Relaxed structures: P63/mmc ZrNi3(10-10) on Fm-3m YSb(100)

4 cells of ZrNi3(10-10) on 5 of YSb(100), with [0001] along [011]; the film is strained by +4.3% and +2.7% in the plane and −2.7% along its normal. The learned potential PET-MAD placed the film on the substrate, for up to three pairs of terminations. DFT then relaxed up to 6 Å on each side of the interface, with the rest of the substrate held and the rest of the film rigid, and the same atoms of each slab alone.

The interface (72 Ni, 20 Sb, 20 Y and 24 Zr atoms), relaxed in r2SCAN+rVV10:
136
Lattice="4.3787 0 0 0 21.8934 0 0 0 38.4" pbc="T T F"
Sb 4.376 0.008 7.62
Sb 4.376 4.386 7.62
Sb 4.376 8.765 7.62
Sb 4.376 13.144 7.62
Sb 4.376 17.522 7.62
Y 2.186 2.198 7.869
Y 2.186 6.577 7.869
Y 2.186 10.955 7.869
Y 2.186 15.334 7.869
Y 2.186 19.713 7.869
Y 0.001 0.006 10.778
Y 0.001 4.385 10.778
Y 0.001 8.764 10.778
Y 0.001 13.142 10.778
Y 0.001 17.521 10.778
Sb 2.188 2.196 10.858
Sb 2.188 6.575 10.858
Sb 2.188 10.953 10.858
Sb 2.188 15.332 10.858
Sb 2.188 19.711 10.858
Sb 0.007 0.003 13.838
Sb 0.007 17.525 13.838
Y 2.185 2.198 13.935
Sb 4.352 4.378 13.85
Y 2.135 6.585 13.933
Sb 4.323 8.764 13.9
Y 2.134 10.942 13.935
Sb 4.351 13.148 13.851
Y 2.183 15.329 13.934
Y 2.202 19.71 13.957
Y 0.129 17.572 16.815
Y 0.133 21.846 16.815
Y 4.319 4.307 16.868
Y 4.314 13.22 16.87
Y 4.204 8.761 17.006
Sb 2.063 6.482 17.054
Sb 2.058 11.041 17.058
Sb 2.309 2.131 17.169
Sb 2.303 15.396 17.155
Sb 2.283 19.709 17.34
Ni 0.687 1.969 19.059
Ni 0.696 15.531 19.059
Ni 1.08 4.7 19.213
Ni 1.06 7.468 19.193
Ni 1.066 10.032 19.195
Ni 1.083 12.801 19.211
Ni 0.829 18.392 19.236
Ni 0.82 20.997 19.233
Ni 3.109 3.333 19.724
Ni 3.119 14.166 19.727
Zr 2.931 0.583 19.827
Zr 3.295 6.082 19.837
Zr 3.3 11.421 19.837
Zr 2.94 16.911 19.828
Ni 3.023 19.694 19.815
Ni 3.308 8.751 19.865
Zr 0.858 3.282 21.339
Zr 0.862 14.217 21.339
Ni 0.794 0.554 21.401
Zr 0.979 8.749 21.423
Ni 0.799 16.944 21.403
Zr 0.818 19.696 21.428
Ni 0.988 6.026 21.467
Ni 0.991 11.474 21.467
Ni 3.031 1.795 22.095
Ni 3.084 4.744 22.086
Ni 3.145 7.242 22.131
Ni 3.146 10.257 22.13
Ni 3.087 12.754 22.087
Ni 3.034 15.704 22.097
Ni 3.013 18.2 22.094
Ni 3.011 21.192 22.094
Ni 0.86 1.798 23.508
Ni 0.877 4.748 23.521
Ni 0.899 7.254 23.547
Ni 0.9 10.244 23.547
Ni 0.878 12.75 23.521
Ni 0.862 15.701 23.509
Ni 0.855 18.193 23.515
Ni 0.854 21.199 23.514
Ni 3.061 0.539 24.21
Ni 3.061 6.013 24.21
Ni 3.061 11.486 24.21
Ni 3.061 16.959 24.21
Zr 3.06 3.276 24.256
Zr 3.06 8.749 24.256
Zr 3.06 14.223 24.256
Zr 3.06 19.696 24.256
Zr 0.871 0.539 25.788
Ni 0.871 3.276 25.834
Zr 0.871 6.013 25.788
Ni 0.871 8.75 25.834
Zr 0.871 11.486 25.788
Ni 0.871 14.223 25.834
Zr 0.871 16.96 25.788
Ni 0.871 19.696 25.834
Ni 3.061 2.035 26.521
Ni 3.06 4.519 26.52
Ni 3.061 7.508 26.521
Ni 3.06 9.992 26.52
Ni 3.061 12.982 26.521
Ni 3.06 15.466 26.52
Ni 3.061 18.455 26.521
Ni 3.06 20.939 26.52
Ni 0.871 2.047 27.929
Ni 0.871 4.505 27.928
Ni 0.871 7.52 27.929
Ni 0.871 9.979 27.928
Ni 0.871 12.993 27.929
Ni 0.871 15.452 27.928
Ni 0.871 18.467 27.929
Ni 0.871 20.926 27.928
Ni 3.062 3.277 28.63
Ni 3.062 8.75 28.63
Ni 3.062 14.223 28.63
Ni 3.062 19.697 28.63
Zr 3.058 0.539 28.671
Zr 3.058 6.013 28.671
Zr 3.058 11.486 28.671
Zr 3.058 16.959 28.671
Ni 0.871 0.541 30.239
Zr 0.874 3.278 30.202
Ni 0.871 6.014 30.239
Zr 0.874 8.751 30.202
Ni 0.871 11.488 30.239
Zr 0.874 14.225 30.202
Ni 0.871 16.961 30.239
Zr 0.874 19.698 30.202
Ni 3.063 1.791 30.807
Ni 3.061 4.76 30.807
Ni 3.063 7.265 30.807
Ni 3.061 10.233 30.807
Ni 3.063 12.738 30.807
Ni 3.061 15.706 30.807
Ni 3.063 18.211 30.807
Ni 3.061 21.18 30.807

The strained slab of P63/mmc ZrNi3(10-10) alone (72 Ni and 24 Zr atoms), relaxed in r2SCAN+rVV10:
96
Lattice="4.3787 0 0 0 21.8934 0 0 0 25.6" pbc="T T F"
Ni 0.862 2.024 6.992
Ni 0.862 4.527 6.992
Ni 0.862 7.498 6.991
Ni 0.862 10.002 6.992
Ni 0.862 12.97 6.991
Ni 0.862 15.473 6.992
Ni 0.862 18.445 6.991
Ni 0.862 20.948 6.992
Ni 3.052 3.276 7.542
Ni 3.052 8.749 7.542
Ni 3.052 14.223 7.543
Ni 3.052 19.696 7.542
Zr 3.054 0.54 7.63
Zr 3.053 6.014 7.63
Zr 3.052 11.487 7.63
Zr 3.054 16.96 7.63
Zr 0.862 3.275 9.146
Zr 0.863 8.748 9.146
Zr 0.863 14.222 9.146
Zr 0.862 19.696 9.146
Ni 0.863 0.539 9.176
Ni 0.863 6.012 9.176
Ni 0.863 11.486 9.176
Ni 0.863 16.959 9.175
Ni 3.052 1.778 9.895
Ni 3.052 4.773 9.894
Ni 3.052 7.25 9.895
Ni 3.052 10.247 9.895
Ni 3.052 12.724 9.895
Ni 3.052 15.72 9.894
Ni 3.052 18.197 9.895
Ni 3.052 21.194 9.895
Ni 0.863 1.778 11.294
Ni 0.863 4.773 11.294
Ni 0.863 7.252 11.294
Ni 0.863 10.246 11.294
Ni 0.863 12.725 11.294
Ni 0.863 15.72 11.294
Ni 0.863 18.198 11.294
Ni 0.863 21.193 11.294
Ni 3.053 0.539 11.988
Zr 3.052 3.276 12.035
Ni 3.053 6.012 11.988
Zr 3.052 8.749 12.035
Ni 3.053 11.485 11.988
Zr 3.052 14.222 12.035
Ni 3.053 16.959 11.988
Zr 3.052 19.695 12.035
Zr 0.863 0.539 13.566
Ni 0.863 3.276 13.612
Zr 0.863 6.012 13.566
Ni 0.863 8.749 13.612
Zr 0.863 11.486 13.566
Ni 0.863 14.222 13.612
Zr 0.863 16.959 13.566
Ni 0.863 19.696 13.612
Ni 3.052 2.034 14.3
Ni 3.051 4.518 14.299
Ni 3.052 7.508 14.3
Ni 3.051 9.992 14.299
Ni 3.052 12.981 14.3
Ni 3.051 15.465 14.299
Ni 3.052 18.455 14.3
Ni 3.051 20.938 14.299
Ni 0.862 2.046 15.707
Ni 0.862 4.505 15.706
Ni 0.862 7.52 15.707
Ni 0.862 9.978 15.706
Ni 0.862 12.993 15.707
Ni 0.862 15.452 15.706
Ni 0.862 18.466 15.707
Ni 0.862 20.925 15.706
Zr 3.05 0.539 16.449
Ni 3.054 3.276 16.408
Zr 3.05 6.012 16.449
Ni 3.054 8.75 16.408
Zr 3.05 11.485 16.449
Ni 3.054 14.223 16.408
Zr 3.05 16.959 16.449
Ni 3.054 19.696 16.408
Ni 0.862 0.54 18.017
Zr 0.865 3.277 17.981
Ni 0.862 6.014 18.017
Zr 0.865 8.751 17.981
Ni 0.862 11.487 18.017
Zr 0.865 14.224 17.981
Ni 0.862 16.96 18.017
Zr 0.865 19.698 17.981
Ni 3.054 1.791 18.585
Ni 3.052 4.759 18.586
Ni 3.054 7.264 18.585
Ni 3.052 10.233 18.586
Ni 3.054 12.738 18.585
Ni 3.052 15.706 18.586
Ni 3.054 18.211 18.585
Ni 3.052 21.179 18.586

The interface (72 Ni, 20 Sb, 20 Y and 24 Zr atoms), relaxed in r2SCAN+rVV10:
136
Lattice="4.3787 0 0 0 21.8934 0 0 0 38.4" pbc="T T F"
Sb 4.376 0.008 7.533
Sb 4.376 4.386 7.533
Sb 4.376 8.765 7.533
Sb 4.376 13.144 7.533
Sb 4.376 17.522 7.533
Y 2.186 2.198 7.782
Y 2.186 6.577 7.782
Y 2.186 10.955 7.782
Y 2.186 15.334 7.782
Y 2.186 19.713 7.782
Y 0.001 0.006 10.691
Y 0.001 4.385 10.691
Y 0.001 8.764 10.691
Y 0.001 13.142 10.691
Y 0.001 17.521 10.691
Sb 2.188 2.196 10.771
Sb 2.188 6.575 10.771
Sb 2.188 10.953 10.771
Sb 2.188 15.332 10.771
Sb 2.188 19.711 10.771
Y 2.19 6.571 13.714
Sb 0.001 17.517 13.736
Y 2.189 2.238 13.829
Y 2.19 10.902 13.829
Y 2.19 15.288 13.835
Y 2.189 19.748 13.837
Sb 0.001 0.027 13.891
Sb 0 4.383 13.86
Sb 0.001 8.757 13.86
Sb 0.001 13.114 13.888
Sb 2.19 6.569 16.613
Y 0.001 17.513 16.696
Sb 2.191 2.255 16.92
Sb 2.191 10.883 16.922
Sb 2.19 15.417 16.97
Sb 2.19 19.61 16.97
Y 0.001 13.257 17.053
Y 0.001 21.768 17.061
Y 0.001 4.416 17.184
Y 0.001 8.722 17.183
Ni 2.19 3.784 19.299
Ni 2.19 9.366 19.297
Zr 2.19 6.574 19.372
Ni 2.19 14.707 19.359
Zr 2.19 17.521 19.357
Ni 2.189 20.337 19.357
Zr 2.19 1.082 19.49
Zr 2.19 12.07 19.489
Ni 0 16.005 19.924
Ni 0 19.039 19.923
Ni 0.001 2.626 20.01
Ni 0.001 5.034 19.986
Ni 0.001 8.116 19.986
Ni 0.001 10.525 20.008
Ni 0 13.544 19.993
Ni 0 21.499 19.993
Ni 2.19 5.052 21.399
Ni 2.19 8.1 21.398
Ni 2.189 16.047 21.408
Ni 2.189 18.998 21.406
Ni 2.19 2.598 21.458
Ni 2.19 10.553 21.457
Ni 2.19 13.573 21.481
Ni 2.189 21.471 21.48
Zr 0 1.097 22.139
Ni 0.001 3.844 22.125
Zr 0.001 6.576 22.114
Ni 0.001 9.307 22.124
Zr 0.001 12.055 22.138
Ni 0 14.802 22.1
Zr 0 17.523 22.071
Ni 0 20.242 22.099
Ni 2.19 1.099 23.736
Zr 2.19 3.843 23.715
Ni 2.19 6.576 23.715
Zr 2.19 9.308 23.715
Ni 2.19 12.051 23.736
Zr 2.19 14.803 23.709
Ni 2.189 17.522 23.719
Zr 2.19 20.241 23.708
Ni 0 2.351 24.42
Ni 0.001 5.327 24.42
Ni 0 7.824 24.42
Ni 0.001 10.8 24.42
Ni 0 13.297 24.42
Ni 0.001 16.274 24.42
Ni 0 18.771 24.42
Ni 0.001 21.747 24.42
Ni 2.19 2.351 25.825
Ni 2.189 5.327 25.825
Ni 2.19 7.824 25.825
Ni 2.189 10.8 25.825
Ni 2.19 13.297 25.825
Ni 2.189 16.274 25.825
Ni 2.19 18.771 25.825
Ni 2.189 21.747 25.825
Ni 0.001 1.103 26.515
Zr 0.001 3.839 26.536
Ni 0.001 6.577 26.515
Zr 0.001 9.312 26.536
Ni 0.001 12.05 26.515
Zr 0.001 14.786 26.536
Ni 0.001 17.523 26.515
Zr 0.001 20.259 26.536
Zr 2.191 1.103 28.141
Ni 2.19 3.84 28.12
Zr 2.191 6.576 28.141
Ni 2.19 9.313 28.12
Zr 2.191 12.049 28.141
Ni 2.19 14.786 28.12
Zr 2.191 17.523 28.141
Ni 2.19 20.259 28.12
Ni 0.002 2.548 28.794
Ni 0.002 5.13 28.793
Ni 0.002 8.021 28.794
Ni 0.002 10.604 28.793
Ni 0.002 13.495 28.794
Ni 0.002 16.077 28.793
Ni 0.002 18.968 28.794
Ni 0.002 21.55 28.793
Ni 2.191 2.618 30.265
Ni 2.192 5.059 30.265
Ni 2.191 8.092 30.265
Ni 2.192 10.533 30.265
Ni 2.191 13.565 30.265
Ni 2.192 16.006 30.265
Ni 2.191 19.038 30.265
Ni 2.192 21.479 30.265
Ni 0.001 3.838 30.776
Ni 0.001 9.312 30.776
Ni 0.001 14.785 30.776
Ni 0.001 20.259 30.776
Zr 0.004 1.103 30.873
Zr 0.004 6.576 30.873
Zr 0.004 12.049 30.873
Zr 0.004 17.523 30.873

The strained slab of P63/mmc ZrNi3(10-10) alone (72 Ni and 24 Zr atoms), relaxed in r2SCAN+rVV10:
96
Lattice="4.3787 0 0 0 21.8934 0 0 0 25.6" pbc="T T F"
Zr 2.189 1.107 7.028
Zr 2.188 6.579 7.028
Zr 2.188 12.053 7.028
Zr 2.188 17.526 7.028
Ni 2.188 3.842 7.17
Ni 2.188 9.316 7.17
Ni 2.187 14.789 7.17
Ni 2.188 20.263 7.17
Ni 4.378 2.616 7.663
Ni 4.378 5.068 7.663
Ni 4.377 8.09 7.663
Ni 4.377 10.542 7.663
Ni 4.377 13.563 7.663
Ni 4.377 16.015 7.663
Ni 4.377 19.037 7.663
Ni 4.378 21.489 7.663
Ni 2.189 2.546 9.128
Ni 2.189 5.138 9.127
Ni 2.189 8.019 9.127
Ni 2.189 10.612 9.128
Ni 2.189 13.493 9.128
Ni 2.189 16.085 9.128
Ni 2.189 18.966 9.127
Ni 2.189 21.558 9.128
Zr 4.378 1.105 9.782
Ni 4.378 3.842 9.798
Zr 4.378 6.579 9.781
Ni 0 9.316 9.798
Zr 4.378 12.052 9.782
Ni 0 14.789 9.798
Zr 4.378 17.526 9.781
Ni 0 20.262 9.798
Ni 2.189 1.105 11.416
Zr 2.189 3.841 11.384
Ni 2.189 6.579 11.416
Zr 2.189 9.315 11.384
Ni 2.189 12.052 11.416
Zr 2.189 14.788 11.384
Ni 2.189 17.525 11.416
Zr 2.189 20.262 11.384
Ni 4.378 2.353 12.101
Ni 0 5.33 12.101
Ni 4.378 7.827 12.101
Ni 0 10.803 12.101
Ni 4.378 13.3 12.101
Ni 0 16.276 12.101
Ni 4.378 18.773 12.101
Ni 0 21.75 12.101
Ni 2.189 2.353 13.506
Ni 2.188 5.33 13.505
Ni 2.189 7.827 13.506
Ni 2.188 10.803 13.505
Ni 2.189 13.3 13.506
Ni 2.188 16.276 13.505
Ni 2.189 18.773 13.506
Ni 2.188 21.75 13.505
Ni 0 1.106 14.196
Zr 0 3.841 14.217
Ni 0 6.579 14.196
Zr 0 9.315 14.217
Ni 0 12.053 14.196
Zr 0 14.788 14.217
Ni 0 17.526 14.196
Zr 0 20.262 14.217
Zr 2.19 1.105 15.822
Ni 2.189 3.842 15.8
Zr 2.19 6.579 15.822
Ni 2.189 9.315 15.8
Zr 2.19 12.052 15.822
Ni 2.189 14.789 15.8
Zr 2.19 17.525 15.822
Ni 2.189 20.262 15.8
Ni 0.001 2.551 16.474
Ni 0.001 5.133 16.474
Ni 0.001 8.024 16.474
Ni 0.001 10.606 16.474
Ni 0.001 13.497 16.474
Ni 0.001 16.08 16.474
Ni 0.001 18.971 16.474
Ni 0.001 21.553 16.474
Ni 2.19 2.621 17.945
Ni 2.191 5.062 17.946
Ni 2.19 8.094 17.945
Ni 2.191 10.535 17.946
Ni 2.19 13.568 17.945
Ni 2.191 16.009 17.946
Ni 2.19 19.041 17.945
Ni 2.191 21.482 17.946
Ni 0 3.841 18.456
Ni 0 9.314 18.456
Ni 0 14.788 18.456
Ni 0 20.261 18.456
Zr 0.003 1.105 18.554
Zr 0.003 6.579 18.554
Zr 0.003 12.052 18.554
Zr 0.003 17.525 18.554
